Relaxed structures: amorphous Al40La34Hf26 oxide

A learned potential made each cell by melting and quenching, and DFT then relaxed it at 0 K.

A cell of the glass, with its volume free (Al15Hf10La13O62), relaxed in r2SCAN+rVV10:
100
Lattice="11.0668 0 0 0 11.0668 0 0 0 11.0668" pbc="T T T"
O 6.183 6.846 0.064
Al 1.987 8.15 0.327
Hf 8.406 10.934 0.266
O 4.087 10.64 0.568
O 10.286 0.486 0.824
O 3.931 4.526 0.811
O 1.287 3.747 0.977
O 3.546 7.872 1.085
O 8.414 8.894 1.135
La 1.482 0.121 1.331
La 9.896 2.839 1.325
La 0.218 5.938 1.32
La 5.727 9.038 1.362
La 6.164 5.001 1.596
O 3.018 1.999 1.662
O 8.491 4.845 1.7
O 0.931 8.4 1.69
O 7.093 11.037 1.709
La 5.261 1.302 2.11
Hf 2.795 3.823 2.609
Al 3.414 7.149 2.736
Al 8.833 8.446 2.764
O 2.301 5.804 2.857
O 5.159 6.915 2.868
O 10.038 7.128 2.994
O 7.012 2.623 3.218
O 10.652 4.439 3.16
O 4.684 3.79 3.302
O 4.78 10.318 3.27
O 9.901 1.623 3.508
Hf 8.91 5.391 3.633
Hf 0.597 8.595 3.652
O 7.617 7.686 3.797
O 0.954 10.569 3.821
O 6.799 5.178 3.937
O 2.694 8.349 3.854
O 9.71 9.484 3.894
Al 8.367 2.123 4.177
O 2.333 2.838 4.324
Al 6.173 6.817 4.405
Al 6.015 3.535 4.482
Hf 10.417 0.216 4.904
O 8.763 3.647 4.948
Hf 4.039 9.592 4.923
O 5.194 1.784 5.059
O 8.017 0.755 5.187
La 0.202 3.783 5.327
O 4.845 7.71 5.27
O 0.438 7.73 5.432
Al 3.406 2.001 5.463
O 9.452 5.882 5.529
Al 6.397 0.622 5.845
O 3.123 0.282 5.87
O 0.245 1.576 6.051
La 8.941 8.032 6.068
O 5.673 10.083 6.077
O 6.415 3.781 6.209
O 6.736 6.488 6.231
O 9.971 10.208 6.571
Hf 1.83 7.292 6.729
O 3.012 8.93 6.75
Hf 8.203 4.707 6.824
O 3.348 3.019 6.901
O 1.434 5.29 6.872
Al 5.191 7.087 6.893
O 9.99 3.811 7.364
O 3.703 6.182 7.355
Al 2.763 10.536 7.406
O 6.507 0.809 7.613
Al 2.837 4.499 7.749
O 7.852 9.317 7.8
O 8.788 6.356 8.025
Al 9.138 10.507 8.078
O 1.198 10.679 8.097
La 5.506 2.8 8.211
O 0.744 7.826 8.246
Hf 6.006 9.99 8.284
La 0.368 1.853 8.435
O 5.424 8.02 8.375
O 4.032 10.818 8.633
O 9.138 1.073 8.696
O 7.58 3.73 8.667
La 10.856 5.42 8.921
O 1.672 3.783 9.023
Al 0.545 9.383 9.104
O 4.01 4.397 9.191
Al 8.602 2.572 9.509
O 9.9 9.667 9.472
La 8.152 7.645 9.917
La 4.163 6.521 10.021
O 10.118 3.283 10.075
O 6.861 10.043 10.141
Al 3.696 0.485 10.214
O 2.078 1.288 10.276
O 4.572 2.019 10.35
O 1.64 9.547 10.468
O 1.823 6.613 10.576
Hf 2.856 3.238 10.678
O 9.917 6.526 10.676
O 7.966 1.878 11.023

A cell of the glass, with its volume free (Al15Hf10La13O62), relaxed in r2SCAN+rVV10:
100
Lattice="11.2307 0 0 0 11.2307 0 0 0 11.2307" pbc="T T T"
Al 8.359 6.975 0.259
Al 7.607 9.591 0.293
La 1.248 10.798 0.393
O 2.741 4.551 0.668
Al 7.114 4.383 0.758
Al 4.302 3.763 0.884
O 0.463 8.097 0.957
Al 4.333 9.035 1.138
O 5.494 5.073 1.181
O 8.408 5.489 1.238
O 8.703 8.435 1.203
O 6.066 9.354 1.205
O 7.869 11.068 1.182
O 7.243 2.783 1.419
O 3.487 10.586 1.442
La 9.441 1.486 1.585
Hf 1.566 3.06 1.615
O 10.876 3.53 1.587
O 10.572 10.677 1.769
O 5.645 0.699 2.439
O 4.021 2.879 2.384
O 3.583 8.12 2.423
Hf 10.425 8.825 2.384
Al 6.688 10.559 2.421
O 1.756 1.259 2.467
Hf 3.669 0.786 2.855
Al 5.58 5.699 2.893
O 6.651 7.018 3.052
La 1.787 6.438 3.25
Hf 6.414 2.402 3.288
O 1.824 4.145 3.302
O 1.23 9.435 3.379
O 6.557 4.377 3.545
La 8.734 5.493 3.727
O 10.666 7.095 3.672
Al 2.969 9.167 3.722
O 8.03 1.434 3.774
O 4.111 5.664 3.801
O 6.971 9.787 3.943
O 9.951 9.599 4.33
O 3.684 10.654 4.304
Al 6.779 8.101 4.405
O 4.757 2.055 4.59
Hf 3.385 3.765 4.582
Al 0.378 10.132 4.77
O 2.874 8.047 5.048
O 8.255 7.428 5.115
O 0.276 0.52 5.341
O 8.854 3.966 5.319
O 2.198 5.494 5.396
La 8.706 0.046 5.576
O 5.64 7.712 5.726
O 2.193 2.758 5.801
Hf 10.095 7.764 5.817
Hf 3.925 6.601 5.929
O 0.486 8.989 6.121
O 4.509 4.589 6.191
La 4.872 0.334 6.393
Al 1.407 1.313 6.417
O 10.416 5.944 6.555
O 6.906 10.583 6.768
O 2.648 0.195 7.004
Hf 8.957 4.42 7.191
La 1.239 4.695 7.335
O 9.191 8.754 7.339
O 9.734 0.166 7.69
O 2.996 6.843 7.707
La 6.815 8.484 7.746
La 2.161 9.14 7.709
Al 4.619 4.01 7.837
O 0.804 1.982 7.945
O 5.15 2.334 7.93
O 8.45 2.53 7.902
O 7.751 5.838 7.851
O 4.581 9.38 8.036
O 10.479 3.974 8.527
O 3.023 4.041 8.638
Hf 10.204 1.794 8.815
O 5.274 5.343 8.805
Hf 9.848 9.871 8.958
Al 6.885 5.65 9.345
La 3.068 1.728 9.37
O 0.294 8.796 9.385
Al 4.289 9.96 9.685
O 2.624 10.581 9.689
La 6.737 1.869 9.806
O 8.068 9.668 9.847
O 5.302 0.11 9.888
O 1.072 6.068 10.025
O 10.647 0.13 10.067
La 3.385 6.112 10.056
O 7.456 4.3 10.279
O 7.003 7.069 10.381
O 9.779 6.821 10.508
Al 0.171 7.477 10.534
O 9.352 2.35 10.605
O 4.058 8.502 10.718
O 4.806 2.848 10.762
La 10.299 4.529 10.774
O 1.524 1.962 11.099

A cell of the glass, with its volume free (Al15Hf10La13O62), relaxed in r2SCAN+rVV10:
100
Lattice="10.9105 0 0 0 10.9105 0 0 0 10.9105" pbc="T T T"
O 6.1 2.469 0.047
O 9.843 2.253 0.233
O 8.618 7.344 0.224
O 5.309 9.222 0.284
Al 0.872 6.216 0.517
O 10.309 10.013 0.643
O 1.219 0.92 0.84
O 2.105 4.927 0.819
Al 1.284 9.8 0.873
Al 4.608 10.779 0.929
O 1.256 7.931 1.122
Hf 9.077 4.626 1.253
Al 10.348 0.936 1.384
O 5.034 4.361 1.368
O 4.036 1.679 1.48
O 3.932 7.026 1.503
O 3.04 10.113 1.642
Al 7.567 10.708 1.591
Al 3.575 5.312 1.715
La 6.275 7.4 1.747
Al 5.698 2.394 1.889
O 10.591 5.982 1.876
O 6.011 0.456 2.047
O 8.821 0.784 2.324
O 7.49 3.107 2.281
O 7.824 9.183 2.447
Hf 2.409 1.307 2.476
O 7.864 5.675 2.476
La 9.978 8.083 2.523
O 10.058 3.57 2.583
O 0.745 9.67 3.003
O 0.204 1.344 3.088
Al 6.775 4.421 3.343
O 2.465 3.058 3.358
O 2.99 5.594 3.373
La 2.859 8.146 3.37
O 5.409 3.033 3.66
Hf 8.973 2.32 3.783
La 0.755 4.786 3.764
O 5.574 5.635 3.813
O 5.554 8.249 3.868
Al 0.657 0.04 4.182
O 0.652 7.18 4.201
O 2.497 0.282 4.29
Hf 3.876 4.157 4.563
La 6.928 9.999 4.64
O 7.765 3.877 4.757
O 7.832 1.179 4.987
O 10.199 3.424 5.304
Hf 5.616 6.877 5.418
O 10.802 0.496 5.634
O 3.759 7.724 5.616
O 5.197 0.148 5.734
Al 3.557 0.687 5.684
O 2.175 4.511 5.755
Al 0.149 7.525 5.808
O 9.599 8.58 5.843
O 3.729 2.438 5.879
O 7.594 6.221 5.972
La 6.225 2.377 6.191
O 4.935 4.976 6.166
Hf 8.827 4.59 6.344
O 6.62 8.508 6.517
La 1.122 2.5 6.584
O 10.343 6.1 6.588
O 1.36 8.295 6.809
O 2.391 0.357 6.947
Hf 8.352 7.658 7.218
Al 3.097 8.196 7.151
O 8.2 3.168 7.504
La 10.805 10.176 7.53
La 3.374 4.773 7.912
O 0.758 4.218 8.244
O 3.716 6.94 8.212
O 3.72 9.509 8.209
O 6.048 1.419 8.398
O 8.603 5.857 8.405
O 8.669 10.333 8.426
O 0.694 1.228 8.72
Hf 10.744 5.98 8.721
O 10.055 8.052 8.663
La 6.006 9.966 8.7
Hf 2.63 0.304 8.954
O 3.093 2.351 9.122
O 7.414 8.046 9.053
O 5.124 3.929 9.198
La 8.113 2.032 9.576
Al 4.881 2.164 9.603
O 1.405 6.622 9.725
Al 7.63 6.363 9.885
O 1.769 9.774 10.041
O 4.367 0.445 10.118
Hf 8.972 9.118 10.119
La 1.022 3.038 10.335
La 3.429 7.94 10.315
O 10.45 5.074 10.536
O 5.947 6.246 10.473
O 7.751 4.547 10.566
Al 5.928 4.428 10.7
O 7.718 10.619 10.76

A cell of the glass, with its volume free (Al15Hf10La13O62), relaxed in r2SCAN+rVV10:
100
Lattice="11.0113 0 0 0 11.0113 0 0 0 11.0113" pbc="T T T"
La 4.538 3.543 0.067
O 8.037 1.645 0.178
O 1.11 4.343 0.328
O 10.266 10.591 0.253
La 2.859 10.737 0.278
O 6.777 4.486 0.539
Al 0.149 2.87 0.577
O 0.466 7.409 0.761
O 4.746 1.08 0.915
Al 10.442 5.558 0.948
O 6.368 7.365 1.149
O 9.793 3.803 1.222
O 3.759 5.639 1.181
O 0.894 1.434 1.262
O 8.91 6.429 1.259
O 4.157 9.025 1.44
Al 7.252 5.882 1.463
O 2.924 3.026 1.697
O 1.434 9.863 1.93
O 6.578 10.515 1.903
Al 10.852 10.96 1.958
Hf 2.349 4.825 2.236
Al 0.599 8.314 2.315
La 8.148 2.762 2.542
O 0.415 5.602 2.482
O 10.123 9.24 2.538
O 9.446 0.91 2.666
Al 1.898 1.894 2.695
Hf 5.641 8.555 2.702
Hf 5.268 0.759 2.923
O 5.832 2.648 3.091
O 7.23 5.32 3.138
O 3.277 0.929 3.203
O 1.1 3.288 3.505
O 7.534 8.244 3.555
O 0.718 0.705 3.675
Al 10.744 4.823 3.903
O 1.352 7.894 3.867
O 3.197 4.619 4.047
Al 8.022 6.643 4.036
O 4.834 9.973 4.031
O 5.04 7.184 4.093
La 8.658 10.208 4.093
O 9.712 3.454 4.33
La 2.335 10.12 4.325
O 9.641 6.151 4.391
Al 10.766 1.963 4.59
O 6.643 0.52 4.726
La 5.447 4.424 4.672
Al 2.027 3.769 5.186
O 0.823 5.122 5.319
O 9.514 1.079 5.484
O 7.252 6.443 5.63
Hf 0.941 7.144 5.724
Al 5.656 7.271 5.722
Al 5.455 10.505 5.695
O 1.033 2.368 5.812
O 7.093 3.161 5.991
O 3.781 10.93 6.249
O 0.995 9.19 6.385
Hf 7.845 1.412 6.517
O 3.342 3.672 6.463
O 5.628 8.869 6.457
La 9.043 5.133 6.582
O 8.396 9.896 6.688
O 4.989 5.958 6.754
O 10.265 7.182 6.762
O 2.457 6.871 6.961
O 6.261 0.267 7.234
Hf 10.076 9.067 7.608
La 2.985 9.306 7.815
La 4.42 1.702 7.911
La 0.995 1.925 8.049
Hf 3.068 5.064 7.951
O 0.967 4.369 8.07
Al 5.972 5.997 8.245
Hf 6.857 9.383 8.229
O 8.606 2.018 8.27
O 7.493 5.183 8.279
O 10.526 10.97 8.342
O 8.503 8.269 8.681
O 5.903 7.659 8.812
O 2.64 0.388 8.85
O 3.093 3.259 9.135
O 4.682 5.321 9.246
O 0.001 8.441 9.296
O 2.026 6.214 9.622
O 5.279 10.208 9.583
O 5.859 2.084 9.684
Al 0.767 4.966 9.685
O 7.845 10.391 9.819
Hf 9.424 0.692 9.853
O 10.617 2.398 10
La 8.283 3.769 9.953
O 10.183 5.524 10.119
O 2.622 8.751 10.087
Al 1.238 7.687 10.194
Hf 6.344 0.457 10.821
La 4.464 7.365 10.763
La 9.164 8.422 10.949

A cell of the glass, with its volume free (Al15Hf9La13O60), relaxed in r2SCAN+rVV10:
97
Lattice="11.0003 0 0 0 11.0003 0 0 0 11.0003" pbc="T T T"
O 3.539 1.757 0.049
Al 4.059 0.06 0.144
O 2.105 4.37 0.285
O 1.23 7.982 0.343
O 8.336 1.299 0.441
O 1.955 10.547 0.423
La 1.33 1.841 0.687
O 5.785 0.228 0.762
O 8.154 4.702 0.762
O 10.415 6.146 0.766
Al 6.684 1.694 0.918
O 10.01 10.028 0.864
O 4.253 6.559 1.37
O 4.142 9.658 1.449
Al 8.964 6.007 1.807
Al 0.312 7.401 1.812
Al 1.92 4.649 2.034
La 5.868 5.079 1.965
O 7.699 9.894 1.954
La 9.395 3.025 2.101
O 7.387 6.738 2.247
Al 5.847 9.986 2.202
Al 9.356 10.544 2.427
O 6.975 2.322 2.549
Hf 2.371 10.06 2.46
O 0.765 3.434 2.578
O 1.39 6.22 2.702
O 2.198 0.922 2.816
O 3.418 4.27 2.847
O 9.762 7.405 2.782
O 10.22 0.988 2.857
O 0.765 8.944 2.943
O 9.227 4.92 3.201
O 5.917 8.611 3.48
O 5.592 0.087 3.62
Hf 7.944 8.108 3.643
La 3.587 6.987 3.689
Al 6.382 1.596 4.033
O 9.298 9.676 3.981
O 3.219 9.349 4.121
La 0.88 1.833 4.534
Al 3.965 3.892 4.455
O 5.045 5.339 4.529
Al 10.917 9.252 4.545
O 5.147 2.634 4.646
La 10.848 5.674 4.661
Hf 5.029 9.742 5.172
O 8.206 7.17 5.339
O 10.318 3.488 5.392
O 7.356 1.364 5.501
O 0.668 10.534 5.512
O 2.758 3.273 5.598
O 0.141 7.876 5.602
O 4.484 7.899 5.759
O 2.323 6.133 5.876
O 6.742 9.558 6.207
O 7.508 4.33 6.437
La 6.119 6.475 6.522
La 2.338 8.44 6.738
O 3.856 10.465 6.67
La 5.766 2.912 6.864
O 9.421 10.002 6.944
Hf 7.699 0.072 7.038
O 1.089 1.662 6.996
Hf 9.227 3.696 7.033
Al 2.399 2.72 7.242
Hf 0.02 0.076 7.471
Al 2.783 5.474 7.456
La 9.478 7.716 7.469
O 9.397 1.618 7.569
O 4.446 4.789 7.593
O 10.219 5.309 7.642
O 6.016 0.824 7.891
Al 4.361 0.271 8.15
O 3.714 1.962 8.133
O 1.989 4.074 8.284
O 7.638 6.795 8.336
O 0.913 9.453 8.375
O 2.229 6.701 8.652
O 4.969 7.473 8.699
O 8.177 3.416 9.046
O 8.099 10.952 9.204
Al 6.445 7.083 9.548
O 10.927 0.519 9.596
O 4.042 10.305 9.57
Hf 9.248 1.719 9.691
La 0.382 5.297 9.845
O 9.602 8.647 9.784
La 3.99 3.76 9.956
O 6.051 5.476 10.233
Al 7.298 4.245 10.325
Hf 0.365 9.562 10.38
La 3.656 7.871 10.485
O 10.485 3.026 10.652
O 6.754 8.376 10.683
Hf 8.169 9.716 10.767
O 6.115 3.054 10.98
